Relaxed structures: LiZn2GaS4

Hydrostatic pressure was applied to LiZn2GaS4. The atoms and the lattice relaxed at each pressure.

LiZn2GaS4 (I-42m), relaxed in LDA (GPAW):
{"group": "I-42m", "cell": {"a": 5.36, "c": 10.469}, "sites": [["Ga", "2b", 0, 0, 0.5], ["Li", "2a", 0, 0, 0], ["S", "8i", 0.2448, 0.2448, 0.6264], ["Zn", "4d", 0, 0.5, 0.25]]}

LiZn2GaS4 (I-42m), relaxed in r2SCAN+D4 (our DFT code):
{"group": "I-42m", "cell": {"a": 5.432, "c": 10.541}, "sites": [["Ga", "2b", 0, 0, 0.5], ["Li", "2a", 0, 0, 0], ["S", "8i", 0.242, 0.242, 0.6247], ["Zn", "4d", 0, 0.5, 0.25]]}

LiZn2GaS4 (I-42m), relaxed in r2SCAN0 (our DFT code):
{"group": "I-42m", "cell": {"a": 5.452, "c": 10.552}, "sites": [["Ga", "2b", 0, 0, 0.5], ["Li", "2a", 0, 0, 0], ["S", "8i", 0.2404, 0.2404, 0.6244], ["Zn", "4d", 0, 0.5, 0.25]]}

LiZn2GaS4 (I-42m), relaxed in optB88-vdW (SIESTA):
{"group": "I-42m", "cell": {"a": 5.524, "c": 10.766}, "sites": [["Ga", "2b", 0, 0, 0.5], ["Li", "2a", 0, 0, 0], ["S", "8i", 0.245, 0.245, 0.6236], ["Zn", "4d", 0, 0.5, 0.25]]}

LiZn2GaS4 (I-42m), at 5 GPa, relaxed in r2SCAN (our DFT code):
{"group": "I-42m", "cell": {"a": 5.325, "c": 10.367}, "sites": [["Ga", "2b", 0, 0, 0.5], ["Li", "2a", 0, 0, 0], ["S", "8i", 0.2453, 0.2453, 0.6238], ["Zn", "4d", 0, 0.5, 0.25]]}

LiZn2GaS4 (I-42m), at 5 GPa, relaxed in PBEsol (our DFT code):
{"group": "I-42m", "cell": {"a": 5.294, "c": 10.315}, "sites": [["Ga", "2b", 0, 0, 0.5], ["Li", "2a", 0, 0, 0], ["S", "8i", 0.2469, 0.2469, 0.6239], ["Zn", "4d", 0, 0.5, 0.25]]}

LiZn2GaS4 (I-42m), at 5 GPa, relaxed in LDA (GPAW):
{"group": "I-42m", "cell": {"a": 5.241, "c": 10.278}, "sites": [["Ga", "2b", 0, 0, 0.5], ["Li", "2a", 0, 0, 0], ["S", "8i", 0.2489, 0.2489, 0.6253], ["Zn", "4d", 0, 0.5, 0.25]]}

LiZn2GaS4 (I-42m), at 5 GPa, relaxed in r2SCAN+D4 (our DFT code):
{"group": "I-42m", "cell": {"a": 5.306, "c": 10.335}, "sites": [["Ga", "2b", 0, 0, 0.5], ["Li", "2a", 0, 0, 0], ["S", "8i", 0.246, 0.246, 0.6236], ["Zn", "4d", 0, 0.5, 0.25]]}

LiZn2GaS4 (I-42m), at 5 GPa, relaxed in r2SCAN0 (our DFT code):
{"group": "I-42m", "cell": {"a": 5.325, "c": 10.351}, "sites": [["Ga", "2b", 0, 0, 0.5], ["Li", "2a", 0, 0, 0], ["S", "8i", 0.2447, 0.2447, 0.6233], ["Zn", "4d", 0, 0.5, 0.25]]}

LiZn2GaS4 (I-42m), at 5 GPa, relaxed in HSE06 (our DFT code):
{"group": "I-42m", "cell": {"a": 5.345, "c": 10.398}, "sites": [["Ga", "2b", 0, 0, 0.5], ["Li", "2a", 0, 0, 0], ["S", "8i", 0.2453, 0.2453, 0.6231], ["Zn", "4d", 0, 0.5, 0.25]]}

LiZn2GaS4 (I-42m), at 5 GPa, relaxed in optB88-vdW (SIESTA):
{"group": "I-42m", "cell": {"a": 5.38, "c": 10.524}, "sites": [["Ga", "2b", 0, 0, 0.5], ["Li", "2a", 0, 0, 0], ["S", "8i", 0.249, 0.249, 0.6226], ["Zn", "4d", 0, 0.5, 0.25]]}

LiZn2GaS4 (I-42m), at 10 GPa, relaxed in r2SCAN (our DFT code):
{"group": "I-42m", "cell": {"a": 5.226, "c": 10.201}, "sites": [["Ga", "2b", 0, 0, 0.5], ["Li", "2a", 0, 0, 0], ["S", "8i", 0.2485, 0.2485, 0.6229], ["Zn", "4d", 0, 0.5, 0.25]]}

LiZn2GaS4 (I-42m), at 10 GPa, relaxed in PBEsol (our DFT code):
{"group": "I-42m", "cell": {"a": 5.195, "c": 10.145}, "sites": [["Ga", "2b", 0, 0, 0.5], ["Li", "2a", 0, 0, 0], ["S", "8i", 0.2498, 0.2498, 0.123], ["Zn", "4d", 0, 0.5, 0.25]]}

LiZn2GaS4 (I-42m), at 10 GPa, relaxed in LDA (GPAW):
{"group": "I-42m", "cell": {"a": 5.15, "c": 10.126}, "sites": [["Ga", "2b", 0, 0, 0.5], ["Li", "2a", 0, 0, 0], ["S", "8i", 0.2479, 0.2479, 0.1244], ["Zn", "4d", 0, 0.5, 0.25]]}

LiZn2GaS4 (I-42m), at 10 GPa, relaxed in r2SCAN+D4 (our DFT code):
{"group": "I-42m", "cell": {"a": 5.209, "c": 10.173}, "sites": [["Ga", "2b", 0, 0, 0.5], ["Li", "2a", 0, 0, 0], ["S", "8i", 0.2491, 0.2491, 0.6228], ["Zn", "4d", 0, 0.5, 0.25]]}

LiZn2GaS4 (I-42m), at 10 GPa, relaxed in r2SCAN0 (our DFT code):
{"group": "I-42m", "cell": {"a": 5.227, "c": 10.191}, "sites": [["Ga", "2b", 0, 0, 0.5], ["Li", "2a", 0, 0, 0], ["S", "8i", 0.2479, 0.2479, 0.6224], ["Zn", "4d", 0, 0.5, 0.25]]}

LiZn2GaS4 (I-42m), at 10 GPa, relaxed in HSE06 (our DFT code):
{"group": "I-42m", "cell": {"a": 5.243, "c": 10.228}, "sites": [["Ga", "2b", 0, 0, 0.5], ["Li", "2a", 0, 0, 0], ["S", "8i", 0.2486, 0.2486, 0.6222], ["Zn", "4d", 0, 0.5, 0.25]]}

LiZn2GaS4 (I-42m), at 10 GPa, relaxed in optB88-vdW (SIESTA):
{"group": "I-42m", "cell": {"a": 5.274, "c": 10.339}, "sites": [["Ga", "2b", 0, 0, 0.5], ["Li", "2a", 0, 0, 0], ["S", "8i", 0.248, 0.248, 0.1217], ["Zn", "4d", 0, 0.5, 0.25]]}

LiZn2GaS4 (I-42m), at 15 GPa, relaxed in r2SCAN (our DFT code):
{"group": "I-42m", "cell": {"a": 5.146, "c": 10.063}, "sites": [["Ga", "2b", 0, 0, 0.5], ["Li", "2a", 0, 0, 0], ["S", "8i", 0.249, 0.249, 0.1222], ["Zn", "4d", 0, 0.5, 0.25]]}

LiZn2GaS4 (I-42m), at 15 GPa, relaxed in PBEsol (our DFT code):
{"group": "I-42m", "cell": {"a": 5.116, "c": 10.005}, "sites": [["Ga", "2b", 0, 0, 0.5], ["Li", "2a", 0, 0, 0], ["S", "8i", 0.2472, 0.2472, 0.1222], ["Zn", "4d", 0, 0.5, 0.25]]}

LiZn2GaS4 (I-42m), at 15 GPa, relaxed in LDA (GPAW):
{"group": "I-42m", "cell": {"a": 5.075, "c": 10.0}, "sites": [["Ga", "2b", 0, 0, 0.5], ["Li", "2a", 0, 0, 0], ["S", "8i", 0.2454, 0.2454, 0.1238], ["Zn", "4d", 0, 0.5, 0.25]]}

LiZn2GaS4 (I-42m), at 15 GPa, relaxed in r2SCAN+D4 (our DFT code):
{"group": "I-42m", "cell": {"a": 5.131, "c": 10.037}, "sites": [["Ga", "2b", 0, 0, 0.5], ["Li", "2a", 0, 0, 0], ["S", "8i", 0.2484, 0.2484, 0.1221], ["Zn", "4d", 0, 0.5, 0.25]]}

LiZn2GaS4 (I-42m), at 15 GPa, relaxed in r2SCAN0 (our DFT code):
{"group": "I-42m", "cell": {"a": 5.147, "c": 10.059}, "sites": [["Ga", "2b", 0, 0, 0.5], ["Li", "2a", 0, 0, 0], ["S", "8i", 0.2495, 0.2495, 0.1217], ["Zn", "4d", 0, 0.5, 0.25]]}

LiZn2GaS4 (I-42m), at 15 GPa, relaxed in HSE06 (our DFT code):
{"group": "I-42m", "cell": {"a": 5.16, "c": 10.087}, "sites": [["Ga", "2b", 0, 0, 0.5], ["Li", "2a", 0, 0, 0], ["S", "8i", 0.2487, 0.2487, 0.1215], ["Zn", "4d", 0, 0.5, 0.25]]}

LiZn2GaS4 (I-42m), at 15 GPa, relaxed in optB88-vdW (SIESTA):
{"group": "I-42m", "cell": {"a": 5.191, "c": 10.173}, "sites": [["Ga", "2b", 0, 0, 0.5], ["Li", "2a", 0, 0, 0], ["S", "8i", 0.2457, 0.2457, 0.121], ["Zn", "4d", 0, 0.5, 0.25]]}
